Relaxed surfaces of LiTa2N3 (P3112)

Miller indices refer to the conventional cell with roughly a = 5.3 Å, c = 7.4 Å. A slab's termination, or an adsorbate's site, needn't be the most stable one. Unless it was free, the lattice is the bulk crystal's, which may come from another functional.

A (11-22) slab (15 Li, 45 N and 30 Ta atoms), relaxed in r2SCAN:
90
Lattice="9.0952 0 0 0 9.1257 0 0 0 23.6146" pbc="T T F"
N 8.591 0.443 7.307
N 5.476 0.555 7.31
N 8.498 3.441 7.327
Li 3.929 5.092 7.317
N 2.511 0.553 7.412
N 5.551 3.489 7.44
Li 1.011 5.024 7.41
N 5.6 6.568 7.445
Li 7.089 8.098 7.362
N 2.536 3.41 7.532
N 8.629 6.587 7.541
N 2.553 6.8 7.483
Ta 7.024 5.057 7.611
Ta 0.95 8.099 7.584
Ta 4.185 8.054 7.644
Ta 7.125 1.919 7.67
Ta 0.932 2.028 7.688
Ta 4.069 2.041 7.687
Ta 8.577 0.552 9.598
Ta 2.49 3.656 9.626
Ta 5.589 3.677 9.615
N 1.008 5.066 9.597
Ta 8.569 6.498 9.632
Ta 5.557 6.603 9.623
N 0.997 8.084 9.561
N 4.067 8.215 9.604
Li 2.543 0.476 9.692
Li 5.591 0.464 9.696
N 7.038 2.046 9.685
N 1.031 2.072 9.685
N 4.049 2.065 9.665
Li 8.604 3.617 9.704
N 4.05 5.076 9.655
N 7.145 5.055 9.707
Ta 2.606 6.562 9.68
N 7.122 8.084 9.727
Ta 4.021 8.106 11.688
N 2.559 0.479 11.787
N 5.585 0.521 11.807
N 8.611 0.479 11.827
Ta 1.038 1.955 11.807
Ta 4.033 2.05 11.816
Ta 7.137 2.05 11.798
N 2.566 3.544 11.795
N 5.585 3.517 11.807
N 8.604 3.544 11.82
Li 4.141 5.047 11.848
Li 7.03 5.047 11.767
Ta 1.038 5.082 11.807
N 2.527 6.614 11.802
N 8.643 6.614 11.813
N 5.585 6.654 11.807
Li 1.038 8.179 11.807
Ta 7.15 8.106 11.927
Li 5.579 0.464 13.918
Li 8.627 0.476 13.923
N 4.133 2.046 13.93
N 1.045 2.072 13.929
N 7.122 2.065 13.95
Li 2.567 3.617 13.91
N 4.025 5.055 13.908
Ta 8.565 6.562 13.935
N 4.048 8.084 13.888
Ta 2.594 0.552 14.017
Ta 5.582 3.677 13.999
Ta 8.681 3.656 13.989
N 1.068 5.066 14.018
N 7.12 5.076 13.96
Ta 2.601 6.498 13.982
Ta 5.613 6.603 13.992
N 7.103 8.215 14.011
N 1.079 8.084 14.053
Ta 4.046 1.919 15.945
Ta 1.143 2.028 15.926
Ta 7.102 2.041 15.928
Ta 4.147 5.057 16.003
Ta 1.125 8.099 16.031
Ta 6.985 8.054 15.971
N 8.635 3.41 16.083
N 2.542 6.587 16.074
N 8.618 6.8 16.132
N 8.659 0.553 16.203
N 5.62 3.489 16.174
Li 1.065 5.024 16.204
N 5.57 6.568 16.17
N 2.58 0.443 16.307
N 5.695 0.555 16.305
N 2.673 3.441 16.287
Li 7.242 5.092 16.298
Li 4.082 8.098 16.253

A (10-11) slab (18 Li, 54 N and 36 Ta atoms), relaxed in r2SCAN with the first 42 atoms held:
108
Lattice="5.2687 0 0 0 17.4107 0 0 0 26.6017" pbc="T T F"
Li 3.483 1.561 11.336
Li 0.848 10.266 11.336
Li 2.634 4.436 11.38
Ta 1.751 7.354 11.353
Li 0 13.141 11.38
Ta 4.386 16.059 11.353
N 1.798 2.617 11.978
N 0.841 5.517 11.98
N 0 8.385 12.034
N 4.432 11.322 11.978
N 3.476 14.222 11.98
N 2.634 17.091 12.034
Ta 0.883 0.753 12.648
Ta 0 3.659 12.641
Ta 3.517 9.459 12.648
Ta 2.634 12.365 12.641
Ta 4.314 6.535 12.684
Ta 1.679 15.24 12.684
N 4.395 1.808 13.291
N 3.471 4.721 13.273
N 2.634 7.585 13.335
N 1.761 10.514 13.291
N 0.836 13.427 13.273
N 0 16.291 13.335
Ta 2.634 2.906 13.866
Li 1.786 5.77 13.926
Ta 0 11.611 13.866
Li 4.421 14.475 13.926
Ta 0.955 8.64 13.979
Ta 3.589 17.345 13.979
N 1.793 1.021 14.571
N 0.874 3.913 14.587
N 0 6.811 14.593
N 4.427 9.726 14.571
N 3.508 12.618 14.587
N 2.634 15.516 14.593
Ta 4.386 4.962 15.239
Li 3.483 7.875 15.222
Ta 1.751 13.668 15.239
Li 0.848 16.58 15.222
Li 0 2.044 15.266
Li 2.634 10.749 15.266
Li 0.536 3.821 7.523
Li 2.181 15.516 7.544
Ta 4.022 9.572 7.629
N 3.284 7.804 7.905
N 2.578 10.803 8.023
N 0.573 16.49 8.016
N 5.116 2.09 8.235
N 4.276 4.907 8.188
N 1.663 13.696 8.173
Ta 4.519 0.174 8.865
Ta 2.722 6.141 8.924
Ta 1.071 11.95 8.856
Ta 3.64 3.18 8.97
Ta 1.785 8.883 8.97
Ta 0.014 14.769 9
N 5.243 9.992 9.085
N 2.639 1.384 9.321
N 1.753 4.196 9.277
N 0.794 7.151 9.305
N 3.435 15.879 9.268
N 4.487 12.857 9.375
Ta 0.115 5.406 9.941
Li 1.847 16.923 9.886
Ta 1.031 2.235 10.024
Ta 3.536 11.13 10.014
Ta 2.779 14.013 9.96
Li 4.488 8.196 10.116
N 0.044 0.499 10.698
N 4.471 3.434 10.686
N 3.568 6.321 10.708
N 2.631 9.251 10.745
N 1.775 12.145 10.72
N 0.927 15.009 10.723
N 0.848 11.812 15.824
N 4.386 0.241 15.903
N 3.428 3.134 15.876
N 2.582 5.981 15.939
N 1.792 8.938 15.866
N 5.253 14.74 15.896
Ta 0.75 7.1 16.541
Ta 5.261 9.988 16.525
Ta 3.476 15.7 16.522
Ta 2.624 1.396 16.617
Ta 4.347 12.863 16.626
Ta 1.605 4.17 16.702
N 0.923 2.274 17.199
N 4.327 8.165 17.2
N 2.621 13.927 17.269
N 1.818 16.828 17.275
N 5.214 5.208 17.371
N 3.501 10.999 17.372
Ta 5.216 0.497 17.633
Ta 3.451 6.254 17.69
Ta 2.477 9.146 17.707
Li 1.82 12.094 17.716
Ta 0.789 14.857 17.757
Li 4.226 3.366 17.968
N 3.66 1.423 18.306
N 2.591 4.606 18.341
N 1.854 7.374 18.389
N 4.59 16.108 18.381
N 0.955 10.272 18.499
N 0.125 13.167 18.558
Ta 4.761 11.383 18.909
Li 1.129 5.658 19.045
Li 3.023 17.12 18.999

A (10-11) slab (9 Li, 27 N and 18 Ta atoms), relaxed in r2SCAN with the first 18 atoms held:
54
Lattice="5.2687 0 0 2.6344 8.7053 0 0 0 25.9599" pbc="T T F"
N 1.798 2.617 11.336
N 6.11 5.517 11.338
N 5.269 8.385 11.393
Ta 0.883 0.753 12.006
Ta 5.269 3.659 11.999
Ta 4.314 6.535 12.042
N 4.395 1.808 12.649
N 3.471 4.721 12.631
N 2.634 7.585 12.693
Ta 2.634 2.906 13.224
Li 1.786 5.77 13.285
Ta 6.224 8.64 13.337
N 1.793 1.021 13.929
N 6.142 3.913 13.945
N 5.269 6.811 13.951
Li 5.269 2.044 14.624
Ta 4.386 4.962 14.597
Li 3.483 7.875 14.58
N 3.099 7.789 7.426
N 4.193 4.906 7.595
N 5.101 2.031 7.664
Ta 2.74 6.103 8.234
Ta 4.448 0.198 8.291
Ta 3.657 3.163 8.278
N 2.624 1.351 8.678
N 6.07 7.076 8.708
N 1.736 4.183 8.757
Li 4.431 8.201 9.153
Ta 1.031 2.269 9.32
Ta 5.317 5.366 9.321
N 4.468 3.416 10.037
N 5.31 0.504 10.079
N 3.534 6.313 10.059
Li 3.462 1.541 10.739
Ta 6.99 7.348 10.731
Li 2.59 4.439 10.773
N 3.47 3.122 15.182
N 4.464 0.213 15.258
N 2.609 6.002 15.297
Ta 2.657 1.253 15.851
Ta 1.628 4.136 15.944
Ta 6.035 7.085 15.884
N 0.82 2.317 16.559
N 4.375 8.105 16.614
N 5.241 5.185 16.702
Ta 5.251 0.465 17.124
Li 4.396 3.359 17.06
Ta 3.456 6.229 17.075
N 7.098 7.338 17.804
N 3.596 1.492 17.883
N 2.635 4.452 17.889
Ta 2.082 2.577 18.217
Li 6.368 5.615 18.385
Li 5.555 8.411 18.489
